Relaxed structures: amorphous Sn64In31Ga5 oxide

A learned potential made each cell by melting and quenching, and DFT then relaxed it at 0 K.

A cell of the glass, with its volume free (GaIn11O64Sn23), relaxed in r2SCAN+rVV10:
99
Lattice="10.9448 0 0 0 10.9448 0 0 0 10.9448" pbc="T T T"
O 10.294 4.287 0.157
O 2.432 10.019 0.382
Sn 0.958 0.441 0.465
O 8.874 6.586 0.49
Sn 1.446 8.269 0.481
O 7.129 3.909 0.584
O 4.323 5.983 0.817
O 10.504 1.738 0.913
O 0.678 6.47 0.874
O 10.894 9.626 1.142
In 8.924 8.742 1.174
O 7.509 0.072 1.334
Sn 5.342 4.148 1.403
Sn 8.766 4.694 1.375
In 1.958 4.82 1.388
O 4.408 0.425 1.505
O 3.567 3.359 1.774
Sn 5.751 9.814 1.761
O 6.967 8.206 1.88
O 4.089 8.76 2.233
O 1.714 0.905 2.458
O 8.687 3.007 2.627
O 1.602 8.109 2.617
O 5.84 2.412 2.653
Sn 4.441 6.869 2.69
O 6.003 5.538 2.771
In 10.839 2.095 2.941
O 1.028 3.83 2.865
Sn 3.884 1.727 2.956
Sn 7.571 1.286 3.083
O 2.853 5.823 3.12
O 8.931 5.488 3.193
In 2.199 9.955 3.205
O 9.265 8.183 3.278
In 7.473 7.035 3.609
O 6.363 10.532 3.579
O 9.485 0.583 3.71
Sn 0.12 7.719 3.915
O 3.718 10.917 4.15
O 5.385 7.711 4.332
In 2.273 4.376 4.499
Sn 8.609 4.05 4.619
O 3.31 2.509 4.708
O 10.366 3.059 4.705
O 0.526 9.548 4.663
O 7.43 2.366 4.899
O 0.504 6.199 5.025
Sn 5.275 9.769 5.136
O 7.602 5.894 5.44
O 4.299 5.045 5.472
Sn 10.143 10.798 5.601
O 8.111 10.317 5.693
O 5.443 0.6 6.043
O 0.916 0.999 6.053
In 3.127 0.747 6.226
O 3.566 9.49 6.222
In 5.477 6.643 6.297
O 1.429 4.079 6.376
O 6.254 8.578 6.459
Sn 7.288 1.176 6.602
Sn 10.846 2.762 6.615
O 9.172 4.099 6.565
O 9.344 1.359 6.872
Sn 4.695 3.793 6.962
In 1.135 6.003 7.069
O 1.628 7.891 7.37
Sn 7.941 9.081 7.35
O 9.944 9.5 7.356
O 3.549 2.269 7.587
O 6.356 2.671 7.597
O 6.166 5.155 7.606
Sn 8.241 5.496 7.603
O 3.306 4.896 8.055
Sn 3.234 8.678 8.115
O 4.627 7.249 8.245
O 8.095 7.348 8.224
O 7.158 10.729 8.175
O 10.374 5.782 8.269
O 0.395 2.972 8.536
O 3.37 10.564 8.651
In 2.391 3.154 9.094
O 8.297 4.372 9.239
Ga 10.279 9.67 9.182
O 0.069 0.329 9.59
Sn 6.69 3.223 9.555
Sn 3.877 5.938 9.725
O 8.137 1.787 9.801
O 0.071 8.116 9.869
In 10.008 2.468 9.959
O 2.851 7.696 10.046
O 5.634 1.478 10.113
O 4.97 4.148 10.125
O 8.619 9.562 10.142
Sn 7.193 0.076 10.19
Sn 10.414 6.159 10.19
O 2.156 4.849 10.296
Sn 3.99 0.288 10.428
O 2.47 1.647 10.557
O 5.569 9.815 10.649

A cell of the glass, with its volume free (Ga3In11O65Sn22), relaxed in r2SCAN+rVV10:
101
Lattice="10.9076 0 0 0 10.9076 0 0 0 10.9076" pbc="T T T"
Ga 6.399 8.167 0.139
Sn 0.682 10.618 0.144
O 3.287 6.582 0.47
O 5.724 4.025 0.641
In 7.712 0.165 0.737
O 1.01 8.671 0.681
In 9.842 7.98 1.135
O 10.42 3.83 1.205
O 9.803 10.506 1.276
O 6.287 9.642 1.447
O 3.978 1.631 1.54
In 4.503 5.431 1.585
O 6.033 7.04 1.687
Sn 1.232 4.731 1.899
O 3.563 8.952 1.876
O 7.999 1.859 2
Ga 6.533 3.051 2.018
O 1.364 10.734 2.241
O 3.031 4.155 2.43
O 7.773 4.366 2.528
O 1.159 6.657 2.495
O 9.097 6.685 2.555
Sn 1.708 8.571 2.648
In 3.275 0.322 2.87
Sn 9.462 3.334 2.921
Sn 5.311 8.693 2.991
Sn 7.29 6.17 3.205
O 10.645 8.759 3.181
Sn 10.377 10.809 3.255
O 10.884 1.902 3.354
O 5.35 5.249 3.521
O 5.771 2.376 3.636
O -0.001 4.627 3.591
O 7.019 8.19 3.907
O 4.885 10.437 3.886
O 8.531 10.741 4.078
In 4.085 3.509 4.223
In 10.563 6.675 4.165
O 2.296 9.267 4.419
O 4.362 7.6 4.516
O 3.134 1.271 4.788
In 7.358 1.521 4.811
O 8.69 3.083 4.765
O 2.139 3.644 5.049
O 0.31 0.093 5.101
Sn 1.168 1.884 5.22
O 7.42 5.705 5.179
O 1.608 6.46 5.307
O 9.314 7.851 5.431
Sn 7.906 9.301 5.412
In 5.39 6.108 5.627
Sn 4.529 0.075 5.812
O 6.542 10.742 5.838
Sn 2.799 8.024 5.918
O 4.789 4.147 6.12
O 10.004 5.363 6.152
O 0.049 3.051 6.375
Sn 1.131 4.846 6.405
O 6.764 7.795 6.691
Sn 9.045 3.538 6.788
Sn 8.46 6.578 6.767
O 7.997 1.879 6.9
O 3.996 9.45 6.928
O 1.117 8.522 7.025
O 9.019 10.078 7.015
In 0.178 10.334 7.054
O 4.907 1.406 7.218
O 4.082 6.901 7.18
O 1.42 1.074 7.332
O 2.366 3.825 7.78
O 7.899 4.939 7.799
Sn 4.408 3.268 7.902
O 0.918 5.817 8.192
Sn 5.34 8.228 8.195
O 9.321 7.621 8.283
In 6.851 1.054 8.445
O 6.665 9.74 8.487
O 10.34 3.425 8.746
Sn 1.278 2.423 8.84
O 6.239 3.058 8.77
Sn 0.429 7.668 8.793
Sn 8.624 9.456 8.937
O 4.573 4.928 9.08
O 2.357 7.782 9.3
O 10.768 9.655 9.291
O 3.309 2.205 9.383
In 2.709 5.687 9.499
O 6.435 6.892 9.518
O 8.516 0.416 9.686
Sn 6.588 4.818 9.668
O 4.827 8.773 10.106
Sn 10.189 4.698 10.283
O 5.998 0.849 10.426
O 0.661 1.557 10.485
O 10.561 6.68 10.496
O 2.697 10.386 10.543
O 8.272 4.781 10.643
Sn 4.084 0.912 10.655
O 1.407 4.496 10.686
O 8.232 8.683 10.819
Ga 3.13 8.46 10.86

A cell of the glass, with its volume free (GaIn11O64Sn23), relaxed in r2SCAN+rVV10:
99
Lattice="10.8114 0 0 0 10.8114 0 0 0 10.8114" pbc="T T T"
O 10.269 1.076 0.125
O 10.382 6.17 0.123
O 9.285 3.473 0.247
Sn 7.099 9.695 0.275
Sn 2.94 1.189 0.478
Sn 0.401 2.903 0.734
O 4.926 5.582 0.725
In 8.714 7.167 0.664
O 2.913 10 0.678
O 4.061 2.751 0.885
O 1.728 4.527 0.899
O 2.055 7.113 0.903
O 7.569 0.718 1.055
O 8.863 9.197 1.196
O 7.378 6.022 1.704
O 6.479 3.253 1.768
O 6.179 8.635 1.769
In 8.325 4.221 1.916
Sn 0.642 5.992 1.911
O 1.59 1.69 1.969
In 2.121 8.667 2.319
O 10.579 4.181 2.492
Sn 5.622 6.621 2.466
O 5.228 0.853 2.582
O 9.765 7.131 2.679
Sn 7.113 1.405 2.864
O 8.895 2.278 2.912
In 4.448 3.04 2.942
O 0.436 10.023 2.92
O 4.041 7.748 3.014
Sn 9.45 9.259 3.097
O 4.337 5.094 3.187
In 5.003 9.66 3.167
O 1.499 6.834 3.528
O 2.981 10.152 3.518
O 7.904 10.486 3.83
Sn 1.65 0.721 3.909
O 8.211 4.6 3.982
O 6.678 7.143 4.197
O 3.161 2.11 4.289
Sn 9.974 3.308 4.313
O 6.089 2.538 4.442
In 3.201 6.2 4.578
In 8.978 6.408 4.685
O 0.243 1.712 4.878
O 9.377 8.409 4.943
O 5.415 10.217 5.095
O 10.646 4.983 5.259
In 4.609 1.327 5.642
Sn 7.01 3.975 5.564
O 5.262 5.166 5.596
O 1.307 9.529 5.561
O 8.728 2.859 5.839
O 4.013 7.728 5.815
Sn 7.313 10.232 5.869
Sn 6.027 7.093 6.141
O 2.746 5.088 6.39
O 7.826 5.754 6.39
O 9.242 10.604 6.413
O 2.837 0.485 6.516
Sn 10.503 8.952 6.519
Sn 2.994 9.244 6.684
O 6.501 0.994 6.828
O 7.206 8.523 6.786
O 0.678 7.187 6.926
In 9.966 1.665 7.032
Sn 0.834 5.121 7.066
O 0.86 3.065 7.331
O 3.986 2.567 7.404
Sn 4.495 4.555 7.438
O 6.417 3.713 7.465
O 5.396 6.379 7.941
O 4.612 9.621 7.875
Sn 2.173 1.721 8.071
O 0.494 0.434 8.202
In 8.25 4.572 8.319
O 10.095 5.515 8.339
O 9.914 8.676 8.407
O 2.118 8.805 8.507
In 5.512 0.78 8.594
O 8.944 2.588 8.578
O 1.843 5.871 9.004
Sn 0.403 7.252 9.191
O 3.449 0.706 9.347
O 4.117 4.378 9.442
O 8.315 10.634 9.551
Ga 5.946 6.708 9.697
Sn 3.697 9.306 9.692
Sn 10.348 10.247 9.722
O 6.44 2.212 9.842
O 6.985 5.095 9.929
O 1.698 2.317 10.082
O 4.256 7.453 10.125
O 7.305 7.896 10.092
Sn 8.401 1.753 10.303
O 5.429 10.296 10.275
Sn 3.057 5.745 10.609
O 0.381 8.746 10.642
Sn 5.605 3.766 10.769

A cell of the glass, with its volume free (Ga2In10O62Sn22), relaxed in r2SCAN+rVV10:
96
Lattice="10.6938 0 0 0 10.6938 0 0 0 10.6938" pbc="T T T"
Sn 7.528 10.087 0.011
O 5.922 2.075 0.137
O 8.956 2.991 0.144
O 4.31 4.644 0.102
O 8.702 6.096 0.108
Sn 6.115 5.434 0.323
O 1.21 2.312 0.459
Sn 2.545 8.608 0.595
Sn 9.364 7.821 0.891
Sn 0.31 0.668 1.059
In 2.899 3.506 1.151
O 7.437 8.484 1.315
O 3.763 1.492 1.383
O 9.594 9.952 1.505
O 7.163 0.47 1.688
O 6.888 4.031 1.66
O 10.583 4.574 1.661
O 4.167 9.333 1.865
O 5.65 6.436 2.029
O 1.594 10.112 2.019
Sn 8.863 3.592 2.114
O 2.168 7.407 2.129
In 5.868 2.098 2.227
O 9.983 1.759 2.408
O 10.216 7.338 2.626
Sn 1.048 5.895 2.734
In 5.957 8.468 2.807
Sn 3.333 0.137 2.993
Sn 8.634 0.324 3.042
O 2.289 4.391 2.998
O 4.867 3.724 3.135
O 8.447 5.24 3.167
Sn 6.237 5.175 3.524
O 7.86 2.237 3.588
O 5.103 0.744 3.683
In 0.721 8.729 3.706
O 2.303 1.655 3.841
O 7.584 9.653 4.046
O 6.93 7.064 4.281
O 10.157 10.454 4.414
In 3.37 3.419 4.541
O 1.401 6.853 4.597
O 4.869 8.825 4.717
O 2.229 9.814 4.764
In 8.648 6.135 5.029
O 7.297 4.315 5.156
O 4.981 5.698 5.317
In 0.982 1.04 5.374
O 9.79 7.905 5.353
In 5.87 10.646 5.449
Sn 8.206 2.587 5.622
O 10.194 2.501 5.819
O 5.012 2.803 5.787
O 10.287 5.177 5.836
O 7.737 0.724 5.934
Sn 5.765 7.484 5.946
Sn 8.716 9.572 5.882
O 2.177 2.923 6.294
Sn 0.59 6.847 6.493
O 6.931 8.995 6.644
O 4.228 0.299 6.652
Sn 2.963 9.486 6.663
In 6.013 4.484 6.881
O 7.299 6.248 7.013
Sn 0.43 3.853 7.106
O 1.744 0.356 7.24
O 9.935 10.138 7.287
Sn 3.966 2.296 7.396
O 7.665 3.148 7.445
O 4.402 8.124 7.422
O 1.655 5.461 7.53
O 1.523 8.349 7.477
O 4.273 4.287 7.948
O 9.85 7.253 7.976
O 5.56 1.593 8.454
O 9.797 4.687 8.62
O 0.473 2.629 8.651
Sn 8.311 6.115 8.81
Sn 10.517 9.019 8.798
Ga 1.484 1.102 8.922
O 3.082 2.001 9.193
In 3.102 5.481 9.161
Ga 5.05 8.2 9.215
Sn 7.285 2.466 9.343
O 6.971 4.506 9.41
O 8.2 0.735 9.46
O 6.345 6.937 9.587
O 0.303 0.053 9.84
O 8.765 8.733 9.815
O 3.572 7.394 10.011
O 5.657 9.794 9.959
O 2.957 10.151 9.973
Sn 4.489 0.826 10.144
Sn 10.686 3.867 10.285
O 1.701 4.851 10.531
O 0.599 8.143 10.534

A cell of the glass, with its volume free (Ga2In12O67Sn23), relaxed in r2SCAN+rVV10:
104
Lattice="11.012 0 0 0 11.012 0 0 0 11.012" pbc="T T T"
O 5.932 4.89 0.196
O 10.908 0.699 0.272
Sn 10.555 5.588 0.286
Sn 6.684 1.025 0.447
O 8.555 5.497 0.427
O 4.087 7.509 0.448
O 8.922 9.55 0.434
O 5.75 10.224 0.545
O 1.623 8.549 0.677
O 1.584 5.843 0.767
O 6.633 7.635 1.035
O 8.531 1.392 1.148
O 2.566 0.118 1.171
Sn 7.511 4.008 1.414
Sn 5.182 6.194 1.585
O 10.24 7.246 1.611
In 4.266 2.545 1.675
Sn 9.77 0.031 1.866
O 6.338 2.466 1.931
O 3.912 4.642 1.947
Sn 8.376 8.093 1.858
In 4.123 9.992 1.912
O 2.253 2.646 2.044
O 10.949 4.353 2.003
Sn 1.956 4.603 2.326
Ga 1.507 0.989 2.461
Sn 0.986 7.903 2.478
O 0.437 10.138 2.603
O 6.585 5.219 2.692
O 4.49 0.794 2.913
O 10.735 1.623 2.891
O 8.602 9.806 2.987
O 8.491 3.537 3.19
O 1.817 6.259 3.45
O 4.824 6.694 3.588
O 8.093 7.148 3.627
O 2.477 8.884 3.602
O 5.226 9.326 3.631
Sn 10.441 3.449 3.731
O 7.147 0.891 4.192
O 10.947 8.183 4.219
O 1.965 0.68 4.308
O 1.475 3.622 4.433
O 10.482 5.262 4.648
Sn 6.551 6.011 4.555
Sn 5.168 0.091 4.664
Sn 0.904 9.962 4.715
Sn 7.508 2.721 4.769
Sn 4.017 8.077 4.806
O 6.028 4.053 5.127
Sn 9.552 6.973 5.094
In 8.35 10.328 5.098
O 10.305 0.05 5.239
O 4.385 1.786 5.466
O 9.432 2.877 5.517
Sn 2.384 2.221 5.627
In 1.396 5.627 5.59
O 3.762 9.862 5.782
O 8.037 5.848 5.95
O 8.654 8.515 5.993
O 3.004 6.87 6.131
O 5.667 7.201 6.055
O 6.386 10.412 6.145
O 3.249 3.766 6.741
O 10.917 6.825 6.668
O 1.022 9.515 6.71
O 7.087 2.284 6.785
Sn 5.17 3.111 6.861
O 0.63 4.235 7.101
O 1.661 1.272 7.161
In 10.762 0.458 7.282
Sn 9.704 3.859 7.276
In 7.389 7.691 7.403
O 8.719 10.82 7.473
In 3.016 9.653 7.688
Sn 6.828 0.458 7.808
In 4.414 6.343 7.753
O 5.042 1.426 8.127
O 5.613 4.558 8.145
Sn 0.025 8.056 8.199
O 9.972 2.164 8.292
O 8.71 5.042 8.42
O 4.325 8.252 8.596
O 9.097 8.039 8.724
O 6.827 9.508 8.745
In 1.661 4.014 8.888
O 1.791 8.534 9.022
O 2.918 5.701 9.094
O 6.493 6.803 9.08
O 10.767 10.13 9.061
Sn 8.77 9.887 9.442
O 3.066 10.781 9.409
Ga 3.766 1.441 9.52
Sn 7.098 4.942 9.569
O 7.735 0.692 9.716
O 0.284 6.669 9.737
O 2.516 2.612 9.969
O 10.913 3.945 10.192
In 5.661 8.49 10.23
In 9.723 2.23 10.381
Sn 2.311 7.119 10.374
O 7.761 3.179 10.506
In 1.374 10.386 10.582
O 4.961 1.802 10.864

A cell of the glass, with its volume free (GaIn11O64Sn23), relaxed in r2SCAN+rVV10:
99
Lattice="10.8183 0 0 0 10.8183 0 0 0 10.8183" pbc="T T T"
O 1.23 0.218 0.106
O 9.353 0.752 0.111
Sn 0.807 5.039 0.229
O 4.988 7.373 0.696
O 4.069 0.003 0.781
Sn 7.934 1.831 0.861
O 0.29 3.233 0.866
Sn 8.909 6.616 0.886
In 6.365 4.471 0.996
O 3.068 2.362 1.229
O 5.971 2.308 1.266
Sn 3.112 7.227 1.29
O 9.121 8.539 1.337
O 7.186 10.667 1.318
O 2.108 8.944 1.385
Ga 2.409 0.502 1.488
O 2.401 5.31 1.535
O 10.405 5.67 1.836
O 7.427 5.985 2.039
In 5.34 0.552 2.299
O 4.967 4.887 2.36
O 8.675 2.723 2.575
Sn 3.363 3.77 2.618
In 8.142 9.468 2.931
In 10.458 3.898 3.038
O 1.682 0.428 3.152
In 5.733 6.726 3.151
O 3.673 7.262 3.233
O 9.378 0.239 3.394
O 4.134 10.106 3.702
O 4.186 2.048 3.792
O 1.681 3.36 3.769
O 6.754 0.393 3.89
O 6.544 8.538 3.903
O 1.021 8.475 3.951
Sn 8.309 1.681 4.371
In 0.117 10.291 4.407
O 0.358 5.579 4.465
O 9.094 8.287 4.575
Sn 2.907 8.574 4.605
Sn 2.42 1.442 4.704
O 6.827 3.085 4.659
O 3.858 4.54 4.69
O 9.465 3.332 5.097
O 6.459 6.158 5.094
Sn 5.556 10.031 5.096
O 0.564 1.329 5.34
Sn 1.992 4.923 5.381
Sn 10.772 7.321 5.475
Sn 5.065 2.795 5.555
In 7.779 4.556 5.831
O 4.521 8.311 5.77
O 2.677 10.467 5.844
O 2.098 7.062 5.878
Sn 7.603 7.744 5.92
O 9.03 6.199 6.127
O 8.908 0.959 6.215
O 5.618 0.926 6.302
O 0.12 9.236 6.267
O 3.275 2.322 6.396
O 6.867 9.55 6.493
In 4.854 6.299 6.633
O 1.113 3.695 6.737
Sn 10.377 2.313 6.787
O 5.802 4.078 6.93
O 3.122 5.213 7.145
O 0.245 6.639 7.613
O 6.564 6.92 7.628
O 8.781 8.186 7.575
Sn 9.752 9.938 7.696
Sn 2.397 10.793 7.843
O 0.382 0.511 7.964
O 8.136 4.577 7.954
Sn 2.684 3.471 8.131
Sn 6.271 10.791 8.106
Sn 9.111 6.339 8.364
Sn 2.106 6.786 8.376
O 4.057 7.164 8.542
O 4.254 0.06 8.558
O 10.123 2.939 8.615
O 8.24 10.79 8.612
O 1.96 8.998 8.693
Sn 6.514 3.701 8.871
O 2.257 1.747 9.06
O 4.414 3.347 9.156
O 6.384 1.669 9.272
O 1.846 4.849 9.344
Sn 5.819 7.342 9.58
O 10.134 9.073 9.602
O 6.27 9.319 9.562
O 5.922 5.32 9.938
O 7.882 7.22 10.038
In 0.137 1.791 10.07
O 9.987 5.843 10.124
In 4.311 1.57 10.223
O 1.65 7.068 10.485
Sn 1.042 9.093 10.525
In 8.229 9.665 10.475
O 7.818 3.567 10.614
